Relaxed point defects in Y2PtGe (P21/m)

Each is one defect in a periodic cell, named by the atoms that it adds and removes. Nearby atoms may have rearranged, and its site needn't be the most stable one. Unless it was free, the lattice is the bulk crystal's, which may come from another functional.

One interstitial H atom (Ge8HPt8Y16), relaxed in r2SCAN with the lattice free:
33
Lattice="0 -8.5275 0 -3.1239 21.3187 -7.3765 5.3857 21.3187 -14.7043" pbc="T T T"
H 1.984 35.201 -21.147
Y 2.312 30.937 -18.916
Y 2.329 35.201 -18.916
Pt 2.342 24.547 -16.907
Pt 2.342 28.799 -16.907
Ge 3.99 22.41 -16.391
Ge 4.03 26.673 -16.208
Y 1.109 22.41 -15.378
Y 1.139 26.673 -15.372
Y 3.913 15.864 -14.115
Y 3.913 20.427 -14.115
Ge 0.946 20.271 -13.239
Ge 0.946 24.548 -13.239
Pt 2.633 18.146 -12.653
Pt 2.487 13.882 -12.542
Y -0.315 18.146 -11.485
Y -0.355 22.41 -11.462
Y 2.621 11.722 -10.624
Y 2.621 16.043 -10.624
Pt -0.334 16.011 -9.483
Pt -0.334 20.28 -9.483
Ge 1.346 9.618 -8.881
Ge 1.339 13.882 -8.885
Y -1.59 18.146 -8.002
Y -1.655 13.882 -7.939
Y 1.189 7.486 -6.747
Y 1.189 11.75 -6.747
Ge -1.691 7.536 -5.853
Ge -1.691 11.701 -5.853
Pt -0.052 5.355 -5.238
Pt -0.045 9.618 -5.227
Y -0.062 -1.061 -3.262
Y -0.062 3.242 -3.262
